Relaxed structures: Fm-3m Al(110) on P63/mmc Mg3BN3(10-10)

10 cells of Al(110) on 2 of Mg3BN3(10-10), with [1-1-1] along [1-210]; the film is strained by +4.5% and −3.7% in the plane and +0.3% along its normal. The learned potential PET-MAD placed the film on the substrate, for up to three pairs of terminations. DFT then relaxed up to 6 Å on each side of the interface, with the rest of the substrate held and the rest of the film rigid, and the same atoms of each slab alone.

The interface (Al90B24Mg72N72), relaxed in r2SCAN+rVV10:
258
Lattice="-7.0422 0 0 -3.5211 -15.99 0 0 0 44.8" pbc="T T F"
Mg -7.046 -13.956 7.215
Mg -3.525 -13.956 7.215
N -7.046 -11.991 7.218
N -3.525 -11.991 7.218
Mg -7.043 -10.025 7.224
Mg -3.522 -10.025 7.224
N -8.805 -14.749 8.008
N -5.284 -14.749 8.008
N -8.802 -9.223 8.008
N -5.281 -9.223 8.008
Mg -8.805 -11.997 8.145
Mg -5.284 -11.997 8.145
B -5.282 -7.861 8.075
B -1.761 -7.861 8.075
B -5.282 -0.121 8.079
B -1.761 -0.121 8.079
N -5.282 -6.549 8.223
N -1.761 -6.549 8.223
N -5.281 -1.433 8.225
N -1.76 -1.433 8.225
Mg -5.282 -4.013 8.289
Mg -1.761 -4.013 8.289
N -7.043 -3.999 9.135
N -3.522 -3.999 9.135
Mg -7.042 -1.937 9.149
Mg -3.521 -1.937 9.149
Mg -7.042 -6.063 9.158
Mg -3.521 -6.063 9.158
Mg -8.804 -14.047 10.117
Mg -5.283 -14.047 10.117
Mg -8.802 -9.938 10.116
Mg -5.281 -9.938 10.116
N -8.804 -11.992 10.167
N -5.283 -11.992 10.167
N -7.042 -14.661 11.149
N -3.52 -14.661 11.149
N -7.041 -9.326 11.149
N -3.52 -9.326 11.149
Mg -7.042 -11.993 11.174
Mg -3.521 -11.993 11.174
B -7.043 -7.986 11.179
B -3.522 -7.986 11.179
N -7.042 -6.65 11.209
N -3.521 -6.65 11.209
Mg -7.042 -3.995 11.19
Mg -3.52 -3.995 11.19
N -7.042 -1.349 11.205
N -3.521 -1.349 11.205
B -7.044 -0.012 11.177
B -3.523 -0.012 11.177
Mg -5.282 -6.031 12.188
Mg -1.761 -6.031 12.188
N -5.282 -3.997 12.188
N -1.76 -3.997 12.188
Mg -5.282 -1.964 12.188
Mg -1.761 -1.964 12.188
Mg -7.042 -14.026 13.204
Mg -3.521 -14.026 13.204
N -7.042 -11.992 13.204
N -3.521 -11.992 13.204
Mg -7.042 -9.959 13.204
Mg -3.521 -9.959 13.204
N -8.803 -14.65 14.221
N -5.282 -14.65 14.221
Mg -8.803 -11.992 14.221
Mg -5.282 -11.992 14.221
N -8.803 -9.334 14.221
N -5.282 -9.334 14.221
B -5.282 -7.995 14.221
B -1.76 -7.995 14.221
N -5.282 -6.655 14.221
N -1.76 -6.655 14.221
Mg -5.282 -3.997 14.221
Mg -1.76 -3.997 14.221
N -5.282 -1.339 14.221
N -1.76 -1.339 14.221
B -5.282 0 14.221
B -1.761 0 14.221
Mg -7.042 -6.031 15.237
Mg -3.521 -6.031 15.237
N -7.042 -3.997 15.237
N -3.521 -3.997 15.237
Mg -7.042 -1.964 15.237
Mg -3.521 -1.964 15.237
Mg -8.803 -14.026 16.253
Mg -5.282 -14.026 16.253
N -8.803 -11.992 16.253
N -5.282 -11.992 16.253
Mg -8.803 -9.959 16.253
Mg -5.282 -9.959 16.253
N -7.042 -14.65 17.27
N -3.521 -14.65 17.27
Mg -7.042 -11.992 17.27
Mg -3.521 -11.992 17.27
N -7.042 -9.334 17.27
N -3.521 -9.334 17.27
B -7.042 -7.995 17.27
B -3.521 -7.995 17.27
N -7.042 -6.655 17.27
N -3.521 -6.655 17.27
Mg -7.042 -3.997 17.27
Mg -3.521 -3.997 17.27
N -7.042 -1.339 17.27
N -3.521 -1.339 17.27
B -3.521 0 17.27
B 0 0 17.27
Mg -5.282 -6.031 18.286
Mg -1.761 -6.031 18.286
N -5.282 -3.997 18.286
N -1.76 -3.997 18.286
Mg -5.282 -1.964 18.286
Mg -1.761 -1.964 18.286
Mg -7.07 -13.993 19.282
Mg -3.541 -14 19.286
N -7.068 -11.96 19.336
N -3.55 -11.972 19.335
Mg -7.068 -9.926 19.331
Mg -3.561 -9.94 19.308
N -8.825 -14.702 20.191
N -5.311 -14.691 20.196
B -5.278 -0.042 20.243
B -1.753 -0.032 20.239
N -5.256 -6.706 20.334
N -1.747 -6.738 20.302
Mg -5.251 -3.973 20.322
Mg -1.726 -3.947 20.305
N -5.252 -1.382 20.299
N -1.722 -1.372 20.29
Mg -5.309 -11.874 20.384
Mg -8.832 -11.839 20.38
N -8.874 -9.421 20.405
N -5.293 -9.393 20.406
B -5.278 -8.051 20.383
B -1.784 -8.081 20.37
Mg -3.475 -6.061 21.337
Mg -7.045 -6.039 21.262
N -7.02 -3.985 21.342
N -3.474 -3.997 21.34
Mg -7.013 -1.948 21.322
Mg -3.483 -1.931 21.259
Mg -8.839 -14.103 22.179
Mg -5.348 -14.112 22.191
N -8.847 -12.054 22.463
N -5.364 -12.061 22.474
Mg -8.852 -10.02 22.592
Mg -5.45 -10.014 22.561
N -7.101 -14.664 23.119
N -3.571 -14.571 23.093
B -10.532 -15.88 23.228
N -7.157 -9.057 23.15
B -7.031 -15.979 23.254
B -7.134 -7.754 23.281
N -7.08 -6.39 23.346
Mg -3.383 -3.775 23.324
N -3.419 -1.349 23.299
N -6.953 -1.241 23.281
Mg -3.581 -12.414 23.402
N -3.443 -6.749 23.367
Mg -7.011 -4.114 23.367
Mg -7.109 -12.431 23.473
B -3.55 -8.068 23.569
N -3.711 -9.4 23.737
Mg -5.217 -6.079 24.199
Mg -5.223 -1.874 24.248
N -5.142 -3.993 24.333
Mg -1.611 -1.704 24.366
Mg -1.785 -5.978 24.502
N -1.708 -3.837 24.514
Al -3.977 -9.819 25.65
Al -4.928 -4.188 26.145
Al -9.612 -12.704 26.321
Al -7.056 -11.185 26.299
Al -1.871 -3.567 26.338
Al -5 -14.383 26.428
Al -7.486 -15.968 26.457
Al -1.948 -8.093 26.522
Al -6.735 -6.409 26.645
Al -6.424 -1.659 26.689
Al -4.391 -7.314 27.625
Al -7.307 -13.574 27.748
Al -4.792 -11.894 27.715
Al -1.696 -0.901 27.701
Al -9.755 -15.157 27.793
Al -9.334 -10.421 27.805
Al -6.719 -8.892 27.77
Al -4.021 -2.408 27.829
Al -2.112 -5.697 27.856
Al -6.743 -4.053 28.004
Al -4.372 -4.872 29.125
Al -5.015 -14.409 29.169
Al -9.582 -12.794 29.172
Al -7.079 -11.235 29.161
Al -4.55 -9.603 29.189
Al -2.113 -8.059 29.219
Al -1.869 -3.23 29.244
Al -3.938 -0.009 29.202
Al -6.757 -6.478 29.274
Al -6.409 -1.606 29.279
Al -9.747 -15.199 30.59
Al -7.28 -13.615 30.586
Al -4.812 -12.021 30.576
Al -2.322 -10.433 30.614
Al -6.904 -8.858 30.59
Al -4.441 -7.227 30.571
Al -2.025 -5.629 30.608
Al -4.129 -2.445 30.606
Al -1.656 -0.805 30.582
Al -6.587 -4.039 30.655
Al -4.992 -14.422 32.006
Al -9.57 -12.823 32.006
Al -7.105 -11.224 32.006
Al -4.64 -9.625 32.006
Al -2.176 -8.026 32.006
Al -6.753 -6.427 32.006
Al -4.288 -4.828 32.006
Al -1.824 -3.229 32.006
Al -6.401 -1.63 32.006
Al -3.936 -0.031 32.006
Al -9.745 -15.223 33.433
Al -7.28 -13.624 33.433
Al -4.815 -12.025 33.433
Al -2.35 -10.426 33.433
Al -6.928 -8.827 33.433
Al -4.463 -7.228 33.433
Al -1.998 -5.629 33.433
Al -6.575 -4.03 33.433
Al -4.111 -2.431 33.433
Al -1.646 -0.832 33.433
Al -4.991 -14.426 34.817
Al -9.569 -12.827 34.817
Al -7.104 -11.228 34.817
Al -4.639 -9.629 34.817
Al -2.174 -8.03 34.817
Al -6.752 -6.431 34.817
Al -4.287 -4.832 34.817
Al -1.822 -3.233 34.817
Al -6.4 -1.634 34.817
Al -3.935 -0.035 34.817
Al -9.746 -15.227 36.28
Al -7.281 -13.628 36.28
Al -4.816 -12.029 36.28
Al -2.352 -10.43 36.28
Al -6.929 -8.831 36.28
Al -4.464 -7.232 36.28
Al -2 -5.633 36.28
Al -6.577 -4.034 36.28
Al -4.112 -2.435 36.28
Al -1.647 -0.836 36.28
Al -4.993 -14.426 37.608
Al -9.57 -12.827 37.608
Al -7.106 -11.228 37.608
Al -4.641 -9.629 37.608
Al -2.176 -8.03 37.608
Al -6.753 -6.431 37.608
Al -4.289 -4.832 37.608
Al -1.824 -3.233 37.608
Al -6.401 -1.634 37.608
Al -3.937 -0.035 37.608

The strained slab of Fm-3m Al(110) alone (Al90), relaxed in r2SCAN+rVV10:
90
Lattice="-7.0422 0 0 -3.5211 -15.99 0 0 0 25.6" pbc="T T F"
Al -4.982 -14.426 7.223
Al -9.559 -12.827 7.223
Al -7.095 -11.228 7.223
Al -4.629 -9.63 7.223
Al -2.164 -8.03 7.223
Al -6.742 -6.431 7.223
Al -4.277 -4.832 7.223
Al -1.813 -3.233 7.223
Al -6.391 -1.634 7.223
Al -3.925 -0.035 7.223
Al -9.735 -15.225 8.583
Al -7.271 -13.626 8.583
Al -4.806 -12.027 8.583
Al -2.341 -10.428 8.583
Al -6.918 -8.829 8.583
Al -4.454 -7.23 8.583
Al -1.989 -5.631 8.583
Al -6.566 -4.032 8.583
Al -4.102 -2.433 8.583
Al -1.637 -0.834 8.583
Al -4.982 -14.425 9.992
Al -9.559 -12.826 9.992
Al -7.095 -11.227 9.992
Al -4.63 -9.628 9.992
Al -2.165 -8.029 9.992
Al -6.742 -6.43 9.992
Al -4.277 -4.831 9.991
Al -1.813 -3.232 9.992
Al -6.39 -1.633 9.992
Al -3.925 -0.034 9.992
Al -9.735 -15.224 11.38
Al -7.271 -13.625 11.38
Al -4.806 -12.026 11.38
Al -2.341 -10.427 11.38
Al -6.918 -8.828 11.38
Al -4.454 -7.229 11.379
Al -1.989 -5.63 11.379
Al -6.566 -4.031 11.38
Al -4.102 -2.432 11.379
Al -1.637 -0.833 11.38
Al -4.982 -14.424 12.793
Al -9.56 -12.825 12.793
Al -7.095 -11.226 12.793
Al -4.63 -9.627 12.793
Al -2.165 -8.028 12.793
Al -6.743 -6.429 12.793
Al -4.278 -4.83 12.793
Al -1.813 -3.231 12.793
Al -6.391 -1.632 12.793
Al -3.926 -0.033 12.793
Al -9.734 -15.225 14.22
Al -7.269 -13.626 14.22
Al -4.805 -12.027 14.22
Al -2.34 -10.428 14.22
Al -6.917 -8.829 14.22
Al -4.452 -7.23 14.22
Al -1.988 -5.631 14.22
Al -6.565 -4.032 14.22
Al -4.1 -2.433 14.22
Al -1.636 -0.834 14.22
Al -4.981 -14.427 15.605
Al -9.558 -12.828 15.605
Al -7.094 -11.229 15.605
Al -4.629 -9.63 15.605
Al -2.164 -8.031 15.605
Al -6.742 -6.432 15.605
Al -4.277 -4.833 15.605
Al -1.812 -3.234 15.605
Al -6.389 -1.635 15.605
Al -3.925 -0.036 15.605
Al -9.736 -15.229 17.067
Al -7.271 -13.63 17.067
Al -4.806 -12.03 17.067
Al -2.341 -10.431 17.067
Al -6.919 -8.832 17.067
Al -4.454 -7.234 17.067
Al -1.989 -5.635 17.067
Al -6.567 -4.035 17.067
Al -4.102 -2.437 17.067
Al -1.637 -0.838 17.067
Al -4.983 -14.428 18.396
Al -9.56 -12.829 18.396
Al -7.095 -11.229 18.396
Al -4.63 -9.63 18.396
Al -2.166 -8.031 18.396
Al -6.743 -6.433 18.396
Al -4.278 -4.833 18.396
Al -1.814 -3.235 18.396
Al -6.391 -1.635 18.396
Al -3.926 -0.036 18.396
